Relaxed structures: amorphous Al57Ti37Zr6 oxide

A learned potential made each cell by melting and quenching, and DFT then relaxed it at 0 K.

A cell of the glass, with its volume free (Al22O65Ti14Zr2), relaxed in r2SCAN+rVV10:
103
Lattice="10.5423 0 0 0 10.5423 0 0 0 10.5423" pbc="T T T"
O 2.042 2.882 0.111
Ti 8.092 6.203 0.252
Al 6.416 1.373 0.422
O 10.087 4.055 0.503
O 4.795 8.929 0.727
Ti 3.76 2.65 0.784
Ti 9.162 0.248 0.969
O 8.266 1.885 0.967
O 2.375 10.392 0.957
O 2.561 7.514 1.134
O 5.728 2.848 1.17
O 4.864 6.189 1.162
Ti 6.751 9.219 1.404
Al 2.971 5.738 1.63
O 0.111 0.756 1.716
Al 3.281 9.039 1.67
O 3.776 4.109 1.977
O 7.992 6.221 2.005
O 8.458 9.396 1.963
O 5.994 0.328 2.05
Al 0.217 3.991 2.101
O 3.489 1.613 2.328
O 1.276 5.365 2.299
Ti 1.669 1.106 2.562
Al 5.367 3.57 2.701
Ti 5.502 6.442 2.89
O 6.203 8.185 3.02
O 0.906 2.745 3.192
O 9.339 3.98 3.195
O 6.405 4.858 3.252
O 3.704 6.237 3.33
O 3.658 9.606 3.319
O 1.31 7.974 3.423
Al 8.355 5.391 3.513
Ti 4.855 0.536 3.566
Al 0.917 6.299 3.747
O 5.233 2.416 4.014
O 9.718 6.574 3.998
O 1.532 0.359 4.148
Al 10 2.794 4.368
O 9.182 1.345 4.677
Ti 1.802 9.109 4.652
Al 6.084 8.509 4.831
O 6.111 10.321 4.753
O 5.506 6.768 4.912
O 1.818 5.411 5.054
O 7.947 5.251 5.242
Al 3.564 6.078 5.189
Al 9.339 7.72 5.31
O 10.343 9.166 5.345
O 2.967 7.805 5.367
O 3.981 0.865 5.487
O 4.686 4.532 5.534
Al 4.398 2.767 5.592
O 7.677 8.251 5.628
Al 9.811 0.266 5.846
O 10.329 3.799 5.857
O 2.654 2.791 6.022
Ti 6.301 5.422 6.057
Al 1.517 4.121 6.248
O 5.215 8.706 6.493
O 9.66 6.585 6.623
O 2.074 9.667 6.555
O 0.58 1.224 6.654
Al 9.121 4.846 6.735
Zr 5.612 0.343 6.785
Ti 2.419 0.91 6.79
O 5.549 2.384 6.987
O 3.494 6.152 7.036
O 7.497 4.175 7.292
Al 7.057 8.138 7.343
Zr 3.383 8.223 7.348
O 9.036 0.291 7.465
O 6.422 6.507 7.474
O 3.947 0.151 7.925
O 1.901 4.245 8.014
O 6.712 9.764 8.041
O 8.596 8.214 8.328
Al 10.465 0.999 8.401
O 9.978 5.02 8.411
O 1.277 7.281 8.445
Ti 6.313 3.495 8.51
Ti 10.058 6.913 8.486
Al 3.379 5.267 8.61
O 1.735 1.014 8.723
Al 8.292 9.928 8.858
O 4.693 4.153 9.025
O 10.038 2.568 9.118
O 4.003 6.988 9.208
O 2.689 9 9.326
O 7.104 2.142 9.374
Ti 0.843 3.906 9.55
Ti 3.021 0.169 9.739
O 9.794 10.444 9.767
O 7.61 4.565 10.019
Al 2.248 7.328 9.954
O 2.286 5.462 10.214
O 4.555 1.223 10.306
Al 8.676 3.115 10.25
O 9.7 6.84 10.318
O 7.288 10.318 10.449
Al 5.119 7.398 10.476
O 6.863 7.616 10.532

A cell of the glass, with its volume free (Al20O62Ti14Zr2), relaxed in r2SCAN+rVV10:
98
Lattice="10.2012 0 0 0 10.2012 0 0 0 10.2012" pbc="T T T"
O 1.973 6.877 0.024
O 6.693 5.21 0.128
O 1.768 0.435 0.304
Ti 5.843 6.674 0.714
O 9.919 9.213 0.697
Al 7.02 1.124 0.813
O 7.939 2.638 0.875
O 3.481 8.885 1
O 4.144 5.873 1.058
O 0.585 3.05 1.202
O 9.06 5.278 1.241
Ti 8.181 8.759 1.471
O 6.233 8.441 1.551
O 5.501 0.76 1.686
Ti 2.687 7.121 1.676
Al 1.089 9.71 1.705
Al 9.101 3.538 1.774
O 5.243 3.511 1.924
Ti 3.618 4.379 2.037
O 2.948 2.562 2.091
O 8.093 0.316 2.265
O 1.939 5.446 2.285
Ti 4.798 9.284 2.408
Al 4.567 1.9 2.689
Al 1.228 2.408 2.747
O 8.641 7.606 2.665
Al 8.238 5.881 2.792
O 1.521 8.313 2.807
O 0.722 0.696 2.93
O 6.352 6.056 2.895
O 7.703 4.083 3.037
O 4.048 7.53 2.992
O 9.658 2.738 3.328
O 3.807 0.399 3.414
Al 5.987 4.189 3.523
O 4.187 4.783 3.764
Al 0.968 5.183 3.778
Ti 9.073 0.914 3.87
O 9.478 5.367 4.028
Al 5.472 7.111 4.06
O 5.695 8.921 4.083
O 5.366 2.532 4.197
O 1.591 3.545 4.154
Al 8.619 3.767 4.617
Al 1.754 8.079 4.609
O 7.824 2.033 4.654
O 1.921 6.307 4.723
O 8.424 9.613 4.882
Al 3.915 0.167 5.159
Al 3.29 5.304 5.219
O 6.97 7.145 5.21
O 6.821 4.357 5.439
O 3.195 8.764 5.464
O 0.014 1.022 5.553
O 4.56 6.495 5.573
O 2.777 1.352 5.736
Ti 6.815 8.943 5.67
Ti 6.335 2.157 5.824
O 5.562 0.433 5.903
Ti 1.437 2.47 5.877
O 0.57 8.423 5.88
O 9.645 3.605 6.093
Al 9.546 9.708 6.345
O 2.846 4.073 6.353
Ti 6.395 5.893 6.645
Al 3.829 7.767 6.876
O 7.729 1.872 7.149
O 5.557 8.188 7.081
O 5.055 2.625 7.251
O 7.84 9.217 7.259
O 2.467 6.674 7.384
O 1.094 2.458 7.637
Al 1.109 8.132 7.605
Ti 9.182 2.793 7.695
Al 3.952 3.951 7.7
O 5.149 5.205 7.723
O 7.555 6.554 7.84
O 0.052 9.55 8.022
O 2.742 8.923 8.107
O 0.153 6.862 8.429
Al 5.066 1.436 8.528
O 8.08 4.015 8.609
Ti 6.659 8.56 8.712
Ti 1.712 5.698 8.868
O 5.175 9.938 8.946
O 3.365 1.483 9.034
O 2.9 4.137 9.145
O 0.353 4.477 9.15
O 9.728 1.693 9.258
Zr 8.823 5.839 9.365
O 5.305 7.458 9.431
Al 9.459 10.174 9.447
Zr 1.495 2.473 9.642
Ti 3.291 9.855 9.553
O 6.038 2.142 9.731
Al 6.97 3.56 9.92
O 7.682 10.061 9.866
O 7.818 7.567 10.11

A cell of the glass, with its volume free (Al22O65Ti14Zr2), relaxed in r2SCAN+rVV10:
103
Lattice="10.4831 0 0 0 10.4831 0 0 0 10.4831" pbc="T T T"
O 0.612 7.268 0.045
Al 9.785 1.445 0.19
O 4.709 3.092 0.469
O 2.055 2.817 0.639
O 2.306 0.007 0.73
O 4.985 0.197 0.672
O 9.141 10.411 0.741
Ti 3.344 1.467 0.779
Al 8.721 6.178 0.817
O 2.305 5.505 0.86
Zr 0.604 4.344 0.983
O 8.904 7.954 1.036
Al 3.073 8.983 1.062
O 4.762 6.538 1.191
Ti 5.771 4.348 1.308
O 7.092 5.95 1.291
O 10.04 2.597 1.47
Al 6.266 7.491 1.757
Ti 0.395 7.642 1.946
O 10.001 5.846 2.038
O 2.239 7.748 2.04
Al 3.31 6.125 2.184
O 6.894 9.162 2.21
O 6.802 3.311 2.272
Al 5.479 10.243 2.342
Al 8.667 9.603 2.406
O 3.636 1.631 2.545
O 4.192 9.067 2.518
O 10.463 9.26 2.639
O 4.298 4.615 2.705
O 1.476 4.398 3.036
Al 9.977 2.249 3.195
O 8.644 1.009 3.286
Al 7.097 1.981 3.362
O 5.877 0.84 3.579
O 1.104 1.71 3.589
Zr 2.967 3.071 3.643
O 6.313 6.784 3.746
O 9.383 3.802 3.839
O 3.605 6.722 3.872
O 0.612 7.089 3.86
Ti 0.118 5.278 4.133
Al 3.487 8.494 4.072
O 8.616 8.551 4.07
O 1.984 9.362 4.541
Ti 5.011 5.594 4.608
Ti 10.431 8.626 4.689
Al 7.684 7.228 4.816
O 4.612 3.682 4.944
Ti 1.534 0.599 5.037
O 7.37 2.498 5.021
O 8.827 5.865 4.997
O 10.247 0.029 5.169
O 2.731 2.006 5.349
O 4.607 9.168 5.251
Ti 8.778 1.066 5.746
Ti 8.533 4.114 5.736
O 0.774 4.905 5.703
O 9.734 2.516 5.803
O 6.681 4.748 5.856
Ti 5.867 3.005 6.181
O 4.436 6.127 6.182
O 10.179 8.1 6.342
O 7.175 7.831 6.416
O 7.129 0.288 6.515
Ti 5.408 10.157 6.472
O 4.709 1.393 6.647
O 1.771 0.508 7.043
Al 2.995 1.907 7.145
O 7.448 2.793 7.449
O 9.303 0.686 7.52
O 1.84 3.244 7.54
O 9.336 4.532 7.521
Al 0.705 4.678 7.498
O 4.936 3.72 7.724
Al 4.815 5.473 7.732
O 1.045 6.448 8.01
Al 10.285 7.702 8.024
Ti 7.005 8.005 8.14
O 5.378 9.265 8.112
Al 0.418 0.315 8.151
Al 7.688 1.059 8.291
O 5.976 6.537 8.565
O 8.707 7.491 8.872
O 0.032 9.254 8.909
O 3.431 1.961 9.019
Ti 8.203 3.828 9.032
O 6.07 1.237 9.062
O 3.722 5.798 9.062
O 7.651 9.799 9.136
Al 1.849 2.832 9.306
Al 5.186 2.761 9.264
O 0.596 1.505 9.443
O 1.068 4.475 9.433
O 8.53 2.119 9.625
Ti 2.007 6.43 9.686
Al 5.889 10.039 9.748
O 6.55 4.074 9.758
Al 4.765 7.084 9.916
Al 9.052 9.024 10.034
O 3.226 8.018 10.054
O 9.186 4.795 10.319
O 5.996 8.299 10.432

A cell of the glass, with its volume free (Al20O62Ti13Zr3), relaxed in r2SCAN+rVV10:
98
Lattice="10.2348 0 0 0 10.2348 0 0 0 10.2348" pbc="T T T"
Al 5.333 10.155 0.019
O 7.066 9.962 0.067
Zr 3.669 2.769 0.408
O 2.852 0.877 0.695
O 9.88 4.372 0.947
O 5.479 7.116 0.919
Al 7.905 8.648 0.911
O 8.678 2.066 0.993
Zr 1.582 5.397 1.021
Ti 3.793 7.678 1.147
O 9.313 9.73 1.099
O 7.624 5.254 1.214
Al 5.875 5.444 1.21
Al 0.777 8.96 1.502
O 4.807 9.617 1.639
O 0.22 7.263 1.845
O 2.191 3.321 1.892
O 3.2 6.151 2.125
O 1.017 0.379 2.249
Al 9.599 1.019 2.195
O 4.411 2.055 2.323
Ti 8.521 3.944 2.367
O 2.498 8.771 2.399
Ti 2.912 0.587 2.592
O 7.37 8.421 2.556
O 5.306 4.907 2.81
O 7.133 2.958 2.953
Ti 5.711 8.99 3.142
O 0.979 5.105 3.174
Al 10.058 6.41 3.327
O 9.9 2.61 3.356
Ti 5.389 3.141 3.431
Ti 1.646 3.404 3.54
O 4.629 7.598 3.539
O 8.953 0.216 3.684
O 8.711 5.255 3.677
Al 3.986 5.88 3.823
O 2.23 1.611 4.06
Al 3.056 8.483 4.128
O 4.091 9.987 4.119
O 3.273 4.202 4.193
O 9.845 7.725 4.461
Ti 8.227 8.803 4.574
O 6.491 9.839 4.584
Al 9.274 1.583 4.723
O 2.568 6.849 4.689
O 7.178 7.135 4.915
O 5.204 2.724 5.166
O 1.846 9.272 5.243
O 4.873 5.633 5.488
O 7.879 2.002 5.589
Ti 8.405 5.743 5.71
Al 5.234 10.167 5.84
Ti 2.047 0.789 5.973
O 0.149 1.333 6.009
Ti 3.961 3.951 5.967
O 10.219 5.693 6.003
Zr 1.141 7.378 6.03
O 8.447 9.153 6.249
O 2.465 2.84 6.325
O 7.476 4.382 6.299
Al 5.976 6.871 6.32
O 5.087 8.472 6.484
O 3.777 0.61 6.681
Ti 7.116 2.594 7.004
O 6.082 0.974 7.135
O 7.673 6.842 7.21
O 5.229 3.385 7.627
O 3.212 4.801 7.584
O 2.51 7.624 7.615
O 1.442 0.316 7.722
Al 10.059 1.204 7.796
O 0.076 7.813 7.783
Al 4.6 1.622 7.984
O 0.351 3.153 7.998
Al 2.071 3.488 8.048
O 5.228 6.512 8.031
Al 4.2 7.979 7.978
Ti 8.607 8.283 7.964
O 8.312 2.078 8.468
Al 4.733 4.926 8.519
O 9.016 10.008 8.479
O 2.973 2.04 8.756
O 8.464 4.62 9.018
Al 1.405 7.554 9.058
O 4.34 9.064 9.328
Al 1.804 0.504 9.487
Ti 9.512 3.302 9.516
O 0.223 1.364 9.68
O 5.177 1.567 9.706
O 0.418 6.203 9.711
O 2.224 4.069 9.826
O 8.284 7.513 9.869
Al 8.602 0.712 9.951
O 1.382 9.053 10.048
O 2.784 6.863 10.095
O 4.989 4.472 10.222
Al 8.917 5.866 10.188

A cell of the glass, with its volume free (Al22O65Ti14Zr2), relaxed in r2SCAN+rVV10:
103
Lattice="10.5353 0 0 0 10.5353 0 0 0 10.5353" pbc="T T T"
O 4.306 4.743 0.179
Al 6.213 9.23 0.173
O 9.225 4.604 0.631
O 6.938 0.192 0.654
Al 2.217 1.534 0.72
O 6.436 6.124 0.87
O 0.508 7.223 0.972
O 0.574 1.642 1.235
Al 5.796 4.459 1.194
Ti 2.536 4.777 1.26
O 2.884 8.52 1.338
O 5.671 2.66 1.416
Al 9.679 8.795 1.396
O 8.166 2.084 1.65
O 2.992 3.016 1.694
O 3.359 0.599 1.829
O 8.584 7.384 1.77
O 5.814 8.597 1.783
Zr 9.961 3.001 1.918
O 0.804 4.569 1.969
Ti 9.872 5.948 2.203
Ti 6.754 7.053 2.29
Al 4.398 1.975 2.402
O 2.791 6.162 2.447
Al 1.545 7.741 2.42
O 0.478 9.222 2.509
Ti 7.461 0.692 2.554
O 8.712 9.902 2.765
O 5.877 4.983 2.946
Zr 4.056 9.414 2.894
O 5.563 0.42 2.958
O 8.897 4.855 3.218
O 0.327 6.78 3.492
O 2.572 8.349 3.793
O 10.005 2.723 3.887
O 4.861 7.528 3.891
Al 10.079 9.618 3.933
O 4.86 2.542 4.071
O 7.498 7.269 4.081
Al 3.262 6.668 4.18
O 7.424 1.37 4.301
Ti 5.44 4.292 4.514
O 3.669 4.894 4.634
Al 5.586 0.85 4.737
Al 9.294 4.216 4.869
O 4.026 10.403 4.874
Ti 6.226 7.71 5.135
O 10.458 0.311 5.154
O 0.498 4.784 5.169
O 6.556 9.649 5.247
Al 0.243 2.01 5.272
O 10.07 8.494 5.299
O 7.301 3.857 5.421
O 1.858 2.551 5.577
Ti 0.064 6.686 5.616
O 5.845 5.846 5.698
O 2.249 6.646 5.684
Ti 2.171 4.328 5.754
Al 7.628 2.143 5.884
O 8.949 5.757 5.878
O 9.418 2.816 6.236
O 5.894 1.654 6.32
Al 3.329 9.974 6.415
Al 7.352 5.405 6.487
Al 10.484 9.788 6.681
O 1.692 9.381 6.843
Ti 7.374 9.823 6.923
O 6.882 7.758 6.983
O 8.234 0.952 7.103
O 3.936 8.403 7.082
Al 2.197 7.627 7.22
O 0.496 6.989 7.319
O 3.401 0.851 7.525
O 2.212 4.532 7.504
O 9.079 9.121 7.635
O 0.321 0.922 7.757
Al 4.919 1.803 7.774
O 4.764 3.583 7.868
O 5.937 9.994 7.881
Al 9.472 2.073 7.976
O 7.26 5.033 8.176
Ti 5.496 8.058 8.231
Al 1.92 1.017 8.514
O 10.22 3.692 8.617
O 4.857 6.417 8.553
Al 1.416 3.949 8.912
Ti 5.375 4.746 9.039
O 2.03 7.698 9.112
Al 8.794 8.163 9.136
O 8.338 2.416 9.326
O 9.453 6.48 9.318
O 5.544 1.569 9.381
Ti 8.64 4.498 9.487
O 7.056 8.233 9.539
O 2.096 2.454 9.552
Al 0.638 6.7 9.804
O 4.664 9.015 9.848
O 2.163 0.056 9.992
O 1.592 5.21 10.109
Ti 2.893 8.935 10.168
O 6.782 3.986 10.261
O 9.601 9.167 10.281
Ti 6.847 1.986 10.465

A cell of the glass, with its volume free (Al22O65Ti14Zr2), relaxed in r2SCAN+rVV10:
103
Lattice="10.387 0 0 0 10.387 0 0 0 10.387" pbc="T T T"
O 8.834 7.469 0.044
Al 3.506 8.711 0.032
O 1.535 1.755 0.246
Al 5.883 3.073 0.299
O 2.182 5.078 0.271
Ti 10.217 2.981 0.68
O 10.145 9.967 0.729
O 9.784 4.744 0.773
Ti 1.417 0.07 0.858
O 3.729 7.18 0.856
Zr 2.897 3.269 1
Al 8.743 9.043 1.013
O 3.245 9.862 1.297
Zr 5.763 6.201 1.408
Al 2.38 6.306 1.534
O 0.834 7.098 1.543
O 6.192 8.448 1.542
Ti 9.599 6.391 1.663
O 9.057 2.173 1.82
O 6.415 2.49 1.878
O 4.46 4.526 1.898
O 1.134 3.171 2.226
O 3.625 2.059 2.468
O 7.492 5.753 2.516
O 8.837 8.009 2.462
O 1.515 0.451 2.718
O 8.091 10.248 2.761
Al 3.304 0.143 2.94
Al 6.443 9.584 2.859
O 5.084 0.247 3.037
O 2.439 5.529 3.141
Ti 5.367 2.156 3.253
Ti 8.487 1.724 3.429
O 4.88 6.578 3.363
O 9.971 5.791 3.524
Al 1.345 1.995 3.563
Al 4.117 5.014 3.726
O 3.204 8.943 3.913
Ti 8.921 8.825 4.149
O 8.34 3.521 4.155
Ti 8.146 5.41 4.241
Al 4.674 8.031 4.305
O 6.794 1.42 4.421
O 10.139 1.838 4.373
O 5.175 3.624 4.407
Al 1.155 5.644 4.374
O 6.324 8.687 4.369
O 0.253 8.91 4.352
O 2.693 1.476 4.682
Al 1.826 8.579 4.952
O 1.174 3.991 5.114
O 8.334 7.331 5.13
Al 9.837 3.37 5.34
O 6.535 5.627 5.408
O 3.631 5.012 5.546
O 1.84 6.904 5.474
O 8.477 10.137 5.47
O 4.683 0.028 5.923
O 9.202 5.001 5.864
O 4.598 7.601 6.011
Ti 6.577 0.536 6.115
Ti 6.803 7.347 6.168
Ti 2.817 0.931 6.43
Ti 5.455 4.134 6.374
O 2.074 9.598 6.401
Al 2.438 3.828 6.481
O 6.031 2.086 6.833
Al 3.376 6.405 6.804
O 1.669 2.256 7.04
O 9.474 2.825 7.015
O 3.98 3.128 7.143
Al 9.238 10.029 7.078
O 6.302 9.013 7.158
Al 8.667 4.379 7.422
Ti 4.489 9.184 7.427
O 2.131 5.203 7.601
O 4.899 5.612 7.626
O 9.705 8.41 7.56
O 7.861 0.497 7.699
O 6.935 4.259 7.694
O 7.555 6.768 7.785
O 0.264 0.264 7.937
O 3.048 7.867 7.907
O 3.812 0.615 8.059
Al 0.2 2.049 8.217
Ti 1.254 8.733 8.172
Al 4.85 2.043 8.382
O 9.546 5.349 8.568
Al 6.309 5.655 8.748
Al 9.216 7.102 8.695
O 0.754 7.146 9.01
Ti 1.064 5.24 9.1
O 0.79 3.464 9.182
Al 7.853 1.017 9.357
O 4.843 9.212 9.398
O 6.352 1.881 9.473
O 9.289 1.991 9.608
O 1.989 9.347 9.696
O 4.225 2.846 9.936
O 6.129 7.008 9.887
Al 6.313 8.702 10.163
O 7.616 9.875 10.245
O 6.321 4.704 10.319
